Relaxed structures from a DFT study of these cases:
- methoxo(methyl)bis(methylcyclopentadienyl)hafnium adsorbed on a full inhibitor layer of butylphosphonic acid (bound by BuPO3H2 + OH* → PC4H10O3* + H2O; 3.4 per nm²) on amorphous SiO2 with 4.1 OH per nm²
- the reaction [C4H9O3P]H* + Hf(MeCp)2Me(OMe) → [C4H9O3P]Hf(MeCp)2(OMe)* + CH4 (Hf(MeCp)2Me(OMe) = methoxo(methyl)bis(methylcyclopentadienyl)hafnium) at a full inhibitor layer of butylphosphonic acid (bound by BuPO3H2 + OH* → PC4H10O3* + H2O; 3.4 per nm²) on amorphous SiO2 with 4.1 OH per nm²
- the reaction O-H* + Hf(MeCp)2Me(OMe) → O-Hf(MeCp)2Me* + MeOH (Hf(MeCp)2Me(OMe) = methoxo(methyl)bis(methylcyclopentadienyl)hafnium) at a full inhibitor layer of butylphosphonic acid (bound by BuPO3H2 + OH* → PC4H10O3* + H2O; 3.4 per nm²) on amorphous SiO2 with 4.1 OH per nm²
- the reaction O-H* + Hf(MeCp)2Me(OMe) → O-Hf(MeCp)2(OMe)* + CH4 (Hf(MeCp)2Me(OMe) = methoxo(methyl)bis(methylcyclopentadienyl)hafnium) at a full inhibitor layer of butylphosphonic acid (bound by BuPO3H2 + OH* → PC4H10O3* + H2O; 3.4 per nm²) on amorphous SiO2 with 4.1 OH per nm²
- methoxo(methyl)bis(methylcyclopentadienyl)hafnium adsorbed on a full inhibitor layer of butylphosphonic acid (bound by BuPO3H2 + OH* → PC4H10O3* + H2O; 3.4 per nm²), less one molecule per cell, on amorphous SiO2 with 4.1 OH per nm²
- the reaction [C4H9O3P]H* + Hf(MeCp)2Me(OMe) → [C4H9O3P]Hf(MeCp)2(OMe)* + CH4 (Hf(MeCp)2Me(OMe) = methoxo(methyl)bis(methylcyclopentadienyl)hafnium) at a full inhibitor layer of butylphosphonic acid (bound by BuPO3H2 + OH* → PC4H10O3* + H2O; 3.4 per nm²), less one molecule per cell, on amorphous SiO2 with 4.1 OH per nm²
- the reaction O-H* + Hf(MeCp)2Me(OMe) → O-Hf(MeCp)2(OMe)* + CH4 (Hf(MeCp)2Me(OMe) = methoxo(methyl)bis(methylcyclopentadienyl)hafnium) at a full inhibitor layer of butylphosphonic acid (bound by BuPO3H2 + OH* → PC4H10O3* + H2O; 3.4 per nm²), less one molecule per cell, on amorphous SiO2 with 4.1 OH per nm²
- the reaction O-H* + Hf(MeCp)2Me(OMe) → O-Hf(MeCp)2Me* + MeOH (Hf(MeCp)2Me(OMe) = methoxo(methyl)bis(methylcyclopentadienyl)hafnium) at a full inhibitor layer of butylphosphonic acid (bound by BuPO3H2 + OH* → PC4H10O3* + H2O; 3.4 per nm²), less one molecule per cell, on amorphous SiO2 with 4.1 OH per nm²

They can include metastable forms and reference structures, such as a clean host or a free molecule. Learned potentials proposed many of the starting structures, and made any amorphous part.

A slab (C30H68HfO69P4Si29), relaxed in r2SCAN+rVV10 with the first 34 atoms held:
201
Lattice="12.0481 0 0 -0.1842 12.0409 0 0 0 32.5" pbc="T T F"
H 6.495 8.504 6
H 1.397 2.37 6.221
H 5.891 4.253 6.189
H 11.44 11.547 6.236
O 0.269 11.591 6.618
O 0.771 2.226 6.933
O 8.161 3.645 7.092
H 10.633 4.226 7.212
Si 6.606 3.958 7.436
Si 6.571 8.685 7.449
Si 0.771 0.764 7.654
O 7.192 10.182 7.744
H 2.94 4.14 7.884
Si 9.444 3.98 8.027
O 5.941 2.668 8.148
O 7.549 7.546 8.092
O 5.076 8.57 8.086
O 2.237 0.405 8.21
O 6.488 5.182 8.481
O 9.145 0.083 8.704
O 11.695 0.874 8.784
O 9.067 5.368 8.81
O 3.884 10.753 8.875
O 9.703 2.679 8.951
Si 7.654 6.183 8.968
Si 7.948 10.878 9.001
Si 3.326 0.06 9.347
Si 10.2 1.178 9.301
Si 4.285 9.267 9.312
O 8.806 9.659 9.647
O 2.968 8.441 9.835
O 6.863 11.426 10.101
O 5.329 9.28 10.562
O 2.308 11.819 10.685
Si 2.998 4.296 9.331
O 2.997 5.891 9.467
O 4.471 1.165 9.662
Si 5.355 2.522 9.661
O 4.367 3.747 9.986
O 1.789 3.597 10.159
O 7.324 6.464 10.519
Si 2.866 7.024 10.578
O 6.531 2.662 10.778
O 10.336 1.1 10.905
Si 9.194 9.488 11.218
O 1.429 6.813 11.303
O 10.679 10.025 11.478
O 11.732 3.266 11.579
O 4.155 7.023 11.575
Si 1.301 3.309 11.68
O 9.018 7.98 11.75
Si 7.09 11.499 11.704
O 9.038 3.177 11.79
Si 10.447 2.359 11.932
Si 4.99 8.391 11.923
O 7.911 0.889 12.034
Si 7.585 2.467 11.99
Si 7.686 7.074 11.963
Si 2.015 0.291 12.138
O 8.183 10.387 12.107
O 1.982 1.925 12.222
O 0.318 11.842 12.352
O 6.435 7.966 12.512
O 1.699 4.578 12.648
Si 1.172 6.118 12.746
O 5.846 11.3 12.716
Si 11.437 10.609 12.775
O 3.98 9.232 12.863
O 8.017 5.909 13.018
O 11.689 6.166 13.294
O 0.304 9.37 13.27
O 2.749 11.593 13.254
O 10.736 1.787 13.408
O 7.034 2.83 13.476
O 1.929 7.146 13.778
O 10.374 11.211 13.876
Si 3.371 10.261 13.956
Si 1.143 8.484 14.338
Si 10.202 0.675 14.43
H 7.954 10.368 14.431
Si 5.923 11.325 14.373
Si 8.525 5.651 14.528
O 8.643 0.963 14.684
O 9.161 4.18 14.667
O 6.113 0.822 14.846
Si 7.315 1.895 14.788
Si 11.28 6.527 14.841
H 4.135 6.239 14.897
O 4.998 6.672 14.912
O 9.688 6.742 14.923
O 2.282 9.48 14.892
O 7.126 10.395 14.918
O 4.556 10.694 14.942
O 0.008 7.887 15.337
O 7.278 5.883 15.539
H 9.456 4.078 15.614
H 1.566 11.988 15.565
H 3.58 1.618 15.821
O 11.878 5.327 15.773
O 10.948 0.876 15.853
O 7.325 2.768 16.164
P 5.897 6.266 16.166
H 6.631 8.49 16.277
H 1.153 1.381 16.365
C 1.825 0.531 16.49
C 3.23 1.064 16.693
H 11.726 10.441 16.702
H 3.952 0.268 16.887
O 5.289 5.184 16.971
C 6.241 7.787 17.023
O 9.919 4.538 17.143
H 4.192 8.467 17.076
P 11.382 4.787 17.196
P 10.771 0.369 17.35
O 0.221 3.538 17.438
H 3.254 1.743 17.545
H 5.502 10.485 17.489
C 11.823 11.134 17.545
O 9.226 11.68 17.463
H 8.512 0.139 17.577
P 6.975 2.236 17.638
H 5.356 3.64 17.552
O 7.139 0.756 17.715
H 1.88 5.954 17.673
H 7.061 7.567 17.713
C 1.193 11.705 17.661
H 11.749 2.718 17.779
C 5.046 8.393 17.76
H 1.891 10.865 17.757
O 5.505 2.706 17.878
H 11.437 6.994 17.975
O 10.976 1.533 18.259
C 5.358 9.784 18.315
C 11.862 6.06 18.359
H 11.556 10.579 18.448
H 9.058 2.91 18.47
H 1.449 0.237 18.591
C 1.329 6.18 18.594
H 4.745 7.722 18.571
H 7.852 4.157 18.713
H 7.501 9.669 18.659
C 8.029 3.081 18.787
H 1.56 7.218 18.847
H 4.479 10.137 18.865
H 3.909 5.273 19.127
C 6.581 9.836 19.222
H 11.343 5.847 19.299
H 1.62 4.236 19.463
H 2.217 9.674 19.593
H 3.767 0.101 19.666
C 1.821 5.279 19.722
H 6.669 10.82 19.686
C 3.302 5.469 20.014
H 6.525 9.085 20.016
H 11.684 9.113 20.115
H 7.942 1.472 20.223
H 3.199 1.707 20.152
C 7.833 2.562 20.215
H 11.197 0.487 20.294
H 3.496 6.496 20.337
C 3.489 0.719 20.53
C 1.821 9.304 20.528
H 6.82 2.782 20.569
H 1.237 5.501 20.623
H 9.862 2.944 20.773
H 3.637 4.802 20.81
C 0.459 9.037 20.808
H 0.814 2.474 20.92
H 4.38 0.845 21.158
C 8.863 3.167 21.164
H 8.761 4.259 21.159
O 2.46 0.139 21.264
H 4.581 8.406 21.311
C 11.278 0.282 21.353
H 4.412 10.155 21.419
H 9.999 10.4 21.617
C 2.58 9.059 21.694
C 4.057 9.211 21.837
C 0.525 2.438 21.971
C 10.547 11.22 22.055
H 11.897 3.279 22.159
C 0.372 8.603 22.154
Hf 1.033 11.044 22.187
C 11.91 1.141 22.29
H 8.875 1.551 22.605
H 1.422 2.592 22.574
C 8.733 2.633 22.583
H 11.517 8.329 22.675
C 1.673 8.631 22.698
H 4.358 9.17 22.883
H 7.746 2.855 22.997
H 9.48 3.073 23.246
C 10.875 11.366 23.417
C 11.788 0.535 23.559
H 1.943 8.381 23.713
H 3.096 10.733 24.118
H 10.631 10.678 24.212
C 2.103 11.191 24.167
H 2.435 0.205 24.419
H 0.132 0.926 24.485
H 1.574 10.731 25.008

A slab (C30H68HfO69P4Si29), relaxed in r2SCAN+rVV10 with the first 34 atoms held:
201
Lattice="12.0481 0 0 -0.1842 12.0409 0 0 0 32.5" pbc="T T F"
H 6.495 8.504 6
H 1.397 2.37 6.221
H 5.891 4.253 6.189
H 11.44 11.547 6.236
O 0.269 11.591 6.618
O 0.771 2.226 6.933
O 8.161 3.645 7.092
H 10.633 4.226 7.212
Si 6.606 3.958 7.436
Si 6.571 8.685 7.449
Si 0.771 0.764 7.654
O 7.192 10.182 7.744
H 2.94 4.14 7.884
Si 9.444 3.98 8.027
O 5.941 2.668 8.148
O 7.549 7.546 8.092
O 5.076 8.57 8.086
O 2.237 0.405 8.21
O 6.488 5.182 8.481
O 9.145 0.083 8.704
O 11.695 0.874 8.784
O 9.067 5.368 8.81
O 3.884 10.753 8.875
O 9.703 2.679 8.951
Si 7.654 6.183 8.968
Si 7.948 10.878 9.001
Si 3.326 0.06 9.347
Si 10.2 1.178 9.301
Si 4.285 9.267 9.312
O 8.806 9.659 9.647
O 2.968 8.441 9.835
O 6.863 11.426 10.101
O 5.329 9.28 10.562
O 2.308 11.819 10.685
Si 2.998 4.294 9.332
O 3 5.89 9.468
O 4.471 1.164 9.661
Si 5.357 2.52 9.662
O 4.366 3.743 9.987
O 1.787 3.598 10.16
O 7.324 6.462 10.52
Si 2.868 7.024 10.578
O 6.532 2.655 10.781
O 10.337 1.1 10.905
Si 9.195 9.483 11.215
O 1.432 6.814 11.304
O 10.686 10.013 11.463
O 11.729 3.264 11.588
O 4.156 7.024 11.577
Si 1.298 3.308 11.681
O 9.022 7.974 11.747
Si 7.094 11.495 11.706
O 9.036 3.171 11.802
Si 10.445 2.353 11.94
Si 4.99 8.393 11.922
O 7.92 0.882 12.033
Si 7.584 2.458 11.996
Si 7.683 7.078 11.963
Si 2.01 0.29 12.136
O 8.186 10.381 12.104
O 1.977 1.924 12.222
O 0.313 11.838 12.345
O 6.438 7.979 12.505
O 1.698 4.576 12.648
Si 1.174 6.117 12.744
O 5.852 11.304 12.723
Si 11.439 10.598 12.761
O 3.977 9.238 12.856
O 8.001 5.922 13.029
O 11.691 6.174 13.29
O 0.313 9.365 13.258
O 2.739 11.596 13.258
O 10.738 1.774 13.417
O 7.024 2.805 13.481
O 1.935 7.141 13.779
O 10.363 11.191 13.852
Si 3.367 10.263 13.95
Si 1.145 8.482 14.332
Si 10.204 0.65 14.429
Si 5.924 11.316 14.38
Si 8.518 5.663 14.536
H 7.962 10.37 14.488
O 8.648 0.95 14.692
O 9.125 4.182 14.66
Si 7.32 1.883 14.799
H 4.141 6.343 14.796
Si 11.29 6.528 14.841
O 5.044 6.686 14.811
O 6.123 0.804 14.879
O 9.699 6.733 14.931
O 2.284 9.475 14.888
O 7.108 10.367 14.929
O 4.548 10.694 14.94
O 0.009 7.893 15.333
H 9.448 4.071 15.603
O 7.292 5.946 15.569
H 1.634 11.823 15.716
O 11.919 5.334 15.76
O 10.96 0.795 15.852
H 3.596 1.543 16.045
P 5.863 6.273 16.116
O 7.337 2.757 16.171
H 1.18 1.249 16.413
H 6.572 8.496 16.387
C 1.838 0.405 16.617
H 4.046 8.4 16.822
H 11.683 10.358 16.821
C 3.231 0.943 16.881
O 5.223 5.161 16.852
H 3.959 0.148 17.054
O 9.957 4.459 17.077
P 11.427 4.667 17.123
C 6.095 7.771 17.055
O 0.228 3.374 17.208
P 10.733 0.332 17.358
H 5.334 10.416 17.424
H 5.299 3.646 17.478
O 9.168 11.676 17.455
H 8.481 0.176 17.62
C 4.793 8.344 17.622
C 11.756 11.088 17.635
P 6.959 2.308 17.666
H 11.753 2.604 17.653
H 1.897 6.13 17.713
H 3.228 1.585 17.763
O 5.465 2.725 17.831
H 6.814 7.538 17.848
C 1.129 11.637 17.797
O 7.172 0.846 17.861
H 1.801 10.792 17.981
O 10.925 1.519 18.24
H 11.454 6.754 18.171
C 4.976 9.744 18.207
H 7.845 4.352 18.444
C 11.918 5.794 18.42
H 4.394 7.665 18.383
H 3.994 10.123 18.508
H 8.983 3.031 18.576
H 11.44 10.583 18.551
H 1.343 0.217 18.698
H 2.064 3.909 18.732
C 1.377 5.952 18.662
C 7.942 3.307 18.752
H 4.084 5.366 19.063
H 6.943 9.538 19.111
H 11.414 5.45 19.33
H 1.521 6.86 19.258
H 9.404 9.599 19.257
C 2.025 4.777 19.393
C 5.926 9.819 19.393
H -0.099 8.789 19.644
H 5.97 10.843 19.77
C 3.425 5.107 19.893
H 9.578 0.245 20.068
C 9.765 8.982 20.067
C 7.587 3.122 20.227
H 1.389 4.489 20.239
H 5.604 9.162 20.207
C 11.097 8.541 20.262
H 6.564 3.463 20.419
H 3.867 4.255 20.412
H 7.623 2.059 20.49
H 11.88 1.497 20.585
H 3.406 5.951 20.589
H 1.734 9.796 20.579
H 9.584 3.561 20.865
H 8.521 4.957 20.86
H 1.991 11.501 20.997
C 9.586 0.107 21.139
C 8.566 3.889 21.11
C 8.985 8.45 21.126
H 7.924 8.591 21.265
C 11.155 7.759 21.438
C 1.655 10.535 21.392
H 0.503 6.132 21.52
H 7.542 10.972 21.512
C 11.716 1.505 21.663
H 1.212 7.703 21.883
O 0.362 10.621 21.887
C 8.411 11.474 21.907
C 10.537 0.667 22.03
H 11.554 2.544 21.969
C 0.316 7.092 22.009
C 9.841 7.708 21.967
Hf 10.55 10.151 22.124
H 0.572 1.15 22.16
H 2.349 10.235 22.186
C 8.304 3.684 22.594
H 8.406 2.63 22.864
H 7.293 4.003 22.862
H 9.556 7.197 22.873
H 0.19 6.895 23.073
H 9.004 4.256 23.207
C 10.17 0.272 23.333
C 8.781 11.562 23.26
H 8.257 11.128 24.097
H 10.717 0.501 24.235
C 10.723 9.405 24.246
H 11.434 8.575 24.315
H 9.782 9.055 24.682
H 11.097 10.203 24.894

A slab (C30H68HfO69P4Si29), relaxed in r2SCAN+rVV10 with the first 34 atoms held:
201
Lattice="12.0481 0 0 -0.1842 12.0409 0 0 0 32.5" pbc="T T F"
H 6.495 8.504 6
H 1.397 2.37 6.221
H 5.891 4.253 6.189
H 11.44 11.547 6.236
O 0.269 11.591 6.618
O 0.771 2.226 6.933
O 8.161 3.645 7.092
H 10.633 4.226 7.212
Si 6.606 3.958 7.436
Si 6.571 8.685 7.449
Si 0.771 0.764 7.654
O 7.192 10.182 7.744
H 2.94 4.14 7.884
Si 9.444 3.98 8.027
O 5.941 2.668 8.148
O 7.549 7.546 8.092
O 5.076 8.57 8.086
O 2.237 0.405 8.21
O 6.488 5.182 8.481
O 9.145 0.083 8.704
O 11.695 0.874 8.784
O 9.067 5.368 8.81
O 3.884 10.753 8.875
O 9.703 2.679 8.951
Si 7.654 6.183 8.968
Si 7.948 10.878 9.001
Si 3.326 0.06 9.347
Si 10.2 1.178 9.301
Si 4.285 9.267 9.312
O 8.806 9.659 9.647
O 2.968 8.441 9.835
O 6.863 11.426 10.101
O 5.329 9.28 10.562
O 2.308 11.819 10.685
Si 3.002 4.298 9.331
O 2.994 5.893 9.474
O 4.47 1.166 9.661
Si 5.356 2.521 9.661
O 4.371 3.748 9.985
O 1.793 3.597 10.156
O 7.323 6.459 10.521
Si 2.862 7.027 10.584
O 6.533 2.654 10.778
O 10.343 1.102 10.904
Si 9.196 9.48 11.215
O 1.427 6.817 11.315
O 10.687 10.007 11.466
O 11.73 3.282 11.569
O 4.149 7.03 11.582
Si 1.299 3.313 11.676
O 9.02 7.972 11.744
Si 7.098 11.492 11.707
O 9.041 3.175 11.785
Si 10.453 2.365 11.926
Si 4.988 8.396 11.925
O 7.923 0.881 12.033
Si 7.592 2.458 11.986
Si 7.682 7.077 11.965
Si 2.007 0.292 12.134
O 8.192 10.383 12.103
O 1.966 1.924 12.217
O 0.317 11.824 12.341
O 6.436 7.978 12.506
O 1.705 4.577 12.647
O 5.86 11.296 12.727
Si 1.176 6.116 12.757
Si 11.44 10.589 12.765
O 3.979 9.241 12.867
O 8.007 5.927 13.036
O 11.702 6.154 13.328
O 0.298 9.348 13.272
O 2.736 11.606 13.261
O 10.76 1.791 13.399
O 7.048 2.81 13.475
O 1.942 7.145 13.785
O 10.379 11.199 13.861
Si 3.363 10.274 13.953
Si 1.145 8.479 14.346
Si 10.251 0.669 14.423
Si 5.931 11.314 14.384
Si 8.521 5.661 14.542
H 7.995 10.439 14.639
O 8.694 0.955 14.701
O 9.137 4.182 14.656
H 4.129 6.168 14.682
O 5.051 6.457 14.683
Si 7.356 1.881 14.784
O 6.158 0.806 14.864
Si 11.29 6.516 14.875
O 2.273 9.494 14.89
O 7.091 10.346 14.949
O 4.544 10.715 14.94
O 9.698 6.731 14.951
O 0.025 7.876 15.358
H 9.441 4.046 15.602
O 7.294 5.935 15.578
O 11.064 0.833 15.819
O 11.877 5.322 15.819
P 5.817 6.152 16.049
O 7.364 2.751 16.158
H 6.292 8.448 16.294
H 0.272 10.81 16.522
H 3.775 8.095 16.678
O 5.228 5.02 16.794
C 5.876 7.684 16.96
O 9.929 4.34 17.099
P 11.384 4.63 17.169
P 10.841 0.285 17.301
O 0.253 3.383 17.272
H 4.741 10.242 17.346
H 5.2 3.443 17.352
O 9.256 11.655 17.354
H 2.501 11.829 17.368
H 8.577 0.16 17.532
C 4.505 8.107 17.495
C 11.83 10.969 17.487
P 6.93 2.24 17.612
O 5.39 2.52 17.675
H 11.812 2.58 17.686
H 11.243 10.072 17.696
O 7.249 0.796 17.801
H 1.598 1.103 17.768
H 1.81 5.983 17.783
H 6.593 7.537 17.773
C 4.511 9.503 18.116
C 2.074 0.206 18.176
H 11.328 6.729 18.208
H 4.167 7.372 18.232
O 11.049 1.413 18.251
H 7.637 4.337 18.447
C 11.805 5.78 18.473
H 3.495 9.723 18.459
C 0.827 11.227 18.575
H 8.822 3.071 18.687
C 1.261 5.955 18.732
C 7.758 3.299 18.772
H 1.321 10.278 18.812
H 6.519 9.562 18.942
H 3.756 1.269 19.043
H 3.92 5.09 19.015
H 9.251 9.795 19.132
H 1.718 3.897 19.165
H 1.417 6.934 19.199
C 5.483 9.666 19.274
C 2.957 0.596 19.352
H 11.293 5.433 19.377
H 0.328 11.55 19.495
C 1.851 4.874 19.635
H 11.744 8.971 19.749
H 5.389 10.66 19.713
H 3.231 11.754 19.807
C 3.327 5.101 19.933
C 9.525 9.129 19.937
H 9.448 0.317 19.957
H 2.366 1.093 20.127
H 5.298 8.923 20.057
C 7.27 3.091 20.206
H 6.23 3.421 20.3
C 10.832 8.68 20.252
H 3.487 6.065 20.425
H 7.29 2.026 20.456
H 3.717 4.324 20.592
H 1.283 4.851 20.571
H 11.693 1.492 20.731
C 8.64 8.539 20.874
H 7.57 8.674 20.91
C 9.32 0.177 21.02
H 8.129 4.917 20.957
H 9.187 3.519 21.058
C 8.15 3.847 21.196
H 7.198 11.124 21.159
H 1.465 9.665 21.275
C 10.766 7.826 21.378
H 0.8 7.33 21.532
C 8.034 11.587 21.66
C 11.431 1.481 21.789
C 9.404 7.749 21.76
C 10.184 0.693 22.02
H 11.751 6.047 22.048
C 11.907 7.129 22.045
H 1.811 11.25 21.986
H 11.29 2.517 22.11
Hf 10.07 10.171 22.136
C 1.268 10.311 22.142
O -0.09 10.547 22.308
H 0.219 1.069 22.357
C 7.727 3.616 22.639
H 9.021 7.182 22.594
H 6.698 3.945 22.804
H 7.787 2.555 22.891
H 1.684 9.819 23.029
C 8.245 11.658 23.048
H -0.025 7.44 23.086
C 9.649 0.312 23.268
H 8.366 4.161 23.336
H 7.606 11.248 23.815
H 10.097 0.512 24.231
C 9.794 9.327 24.212
H 10.441 8.46 24.382
H 8.772 9.006 24.435
H 10.062 10.082 24.958

A slab (C30H68HfO69P4Si29), relaxed in r2SCAN+rVV10 with the first 34 atoms held:
201
Lattice="12.0481 0 0 -0.1842 12.0409 0 0 0 32.5" pbc="T T F"
H 6.495 8.504 6
H 1.397 2.37 6.221
H 5.891 4.253 6.189
H 11.44 11.547 6.236
O 0.269 11.591 6.618
O 0.771 2.226 6.933
O 8.161 3.645 7.092
H 10.633 4.226 7.212
Si 6.606 3.958 7.436
Si 6.571 8.685 7.449
Si 0.771 0.764 7.654
O 7.192 10.182 7.744
H 2.94 4.14 7.884
Si 9.444 3.98 8.027
O 5.941 2.668 8.148
O 7.549 7.546 8.092
O 5.076 8.57 8.086
O 2.237 0.405 8.21
O 6.488 5.182 8.481
O 9.145 0.083 8.704
O 11.695 0.874 8.784
O 9.067 5.368 8.81
O 3.884 10.753 8.875
O 9.703 2.679 8.951
Si 7.654 6.183 8.968
Si 7.948 10.878 9.001
Si 3.326 0.06 9.347
Si 10.2 1.178 9.301
Si 4.285 9.267 9.312
O 8.806 9.659 9.647
O 2.968 8.441 9.835
O 6.863 11.426 10.101
O 5.329 9.28 10.562
O 2.308 11.819 10.685
Si 3.004 4.309 9.33
O 3.047 5.902 9.503
O 4.475 1.16 9.663
Si 5.355 2.52 9.659
O 4.358 3.735 9.988
O 1.773 3.641 10.143
O 7.282 6.496 10.497
Si 2.85 7.039 10.597
O 6.528 2.688 10.771
O 10.321 1.076 10.901
Si 9.249 9.477 11.181
O 1.4 6.819 11.288
O 10.765 9.958 11.347
O 11.719 3.267 11.541
O 4.121 7.073 11.644
O 9.054 3.166 11.713
Si 1.28 3.334 11.658
O 9.041 7.976 11.713
Si 7.122 11.451 11.764
Si 10.449 2.347 11.911
Si 7.714 7.075 11.93
Si 5.01 8.445 11.949
O 7.841 0.892 12.047
Si 7.601 2.48 11.959
Si 1.972 0.331 12.1
O 8.297 10.409 12.068
O 1.974 1.959 12.188
O 0.269 11.895 12.23
O 6.448 7.947 12.524
O 1.651 4.6 12.64
Si 11.46 10.61 12.644
Si 1.107 6.131 12.733
H 4.745 5.866 12.904
O 8.173 5.862 12.872
O 4.017 9.286 12.906
O 6.08 11.112 12.979
O 0.365 9.413 13.167
O 2.64 11.61 13.233
O 5.457 5.36 13.335
O 11.617 6.174 13.277
O 10.738 1.787 13.389
O 7.179 2.898 13.469
O 10.363 11.178 13.697
O 1.868 7.159 13.754
Si 3.312 10.324 13.948
Si 1.104 8.517 14.287
Si 10.268 0.594 14.363
Si 8.539 5.529 14.399
O 9.329 4.137 14.571
Si 5.902 11.383 14.642
O 8.728 0.91 14.708
Si 7.424 1.892 14.732
O 6.118 0.962 14.761
Si 11.19 6.577 14.809
P 5.564 5.347 14.906
O 2.251 9.482 14.875
O 9.58 6.686 14.951
O 4.388 10.897 14.951
O 7.113 5.568 15.209
H 3.829 6.957 15.161
O -0.088 7.953 15.24
H 5.436 7.653 15.443
H 9.638 4.004 15.501
O 5.048 4.076 15.458
H 9.014 9.288 15.465
C 4.798 6.784 15.636
O 11.207 0.568 15.684
O 11.807 5.441 15.805
O 6.752 10.726 15.809
H 10.649 9.827 15.91
O 7.531 2.733 16.137
C 9.622 9.738 16.244
H 9.22 10.724 16.464
H 5.156 3.181 16.616
H 3.024 5.125 16.789
O 0.813 2.013 16.869
H 3.706 12.021 17.045
P 11.719 1.071 17.085
O 10.149 4.131 17.135
C 4.632 6.523 17.145
H 7.875 7.151 17.147
H 9.582 9.12 17.138
P 11.405 4.959 17.265
O 5.366 2.529 17.382
H 0.738 3.23 17.418
P 6.883 2.217 17.486
C 3.296 5.891 17.521
H 5.441 5.871 17.497
H 2.514 6.66 17.469
H 3.673 9.362 17.457
H 10.311 2.659 17.566
H 0.895 11.324 17.588
O 7.181 0.761 17.665
H 10.544 7.117 17.725
H 4.773 7.466 17.671
O 10.494 1.694 17.824
O 0.562 4.215 17.84
O 6.902 8.822 17.833
H 11.245 10.877 17.777
Hf 6.433 10.708 17.892
C 4.056 11.51 17.928
C -0.068 11.65 18.002
C 7.638 7.676 18.08
C 4.053 10.1 18.151
C 11.199 6.423 18.261
H 0.137 6.896 18.324
H 7.504 4.283 18.372
H 8.582 7.913 18.587
H 7.092 6.977 18.729
H 8.868 10.542 18.716
C 7.549 3.261 18.768
H 8.605 3.023 18.906
H 3.98 4.375 18.889
C 3.347 5.265 18.91
C 4.788 0.075 19.073
H 4.93 1.132 19.216
H 2.359 4.955 19.246
C 4.598 9.853 19.439
H 2.125 0.816 19.48
C 8.16 10.792 19.515
C 0.028 11.86 19.52
H 0.758 1.903 19.637
H 9.603 5.788 19.559
H 3.764 5.956 19.644
H 5.326 7.828 19.634
H 8.829 0.928 19.741
C 10.64 6.128 19.655
H 5.721 3.339 19.918
H 11.072 12.039 19.917
C 1.151 0.935 19.966
H 0.368 10.913 19.953
C 4.973 11.105 19.98
C 6.785 3.149 20.089
H 11.196 5.302 20.112
H 10.231 8.208 20.075
C 8.528 0.007 20.216
C 4.715 8.556 20.168
H 3.728 8.111 20.32
H 7.735 8.757 20.424
H 6.873 2.13 20.477
C 10.703 7.35 20.567
C 7.901 9.815 20.568
H 7.186 5.157 20.743
H 11.753 7.625 20.721
H 5.474 11.248 20.927
C 7.307 4.136 21.126
H 5.169 8.717 21.146
H 8.385 3.987 21.262
C 1.319 0.946 21.479
C 8.106 11.852 21.553
H 1.763 0.011 21.829
H 1.966 1.764 21.805
H 8.97 6.852 21.762
C 7.826 10.46 21.778
C 10.024 7.105 21.905
H 0.353 1.059 21.98
H 8.308 0.573 22.325
H 5.515 4.14 22.346
H 10.494 6.277 22.442
C 6.591 3.992 22.461
H 10.065 7.993 22.537
H 6.744 2.993 22.876
H 7.429 8.764 23.026
C 7.471 9.852 23.095
H 6.954 4.718 23.19
H 6.497 10.198 23.46
H 8.202 10.111 23.866
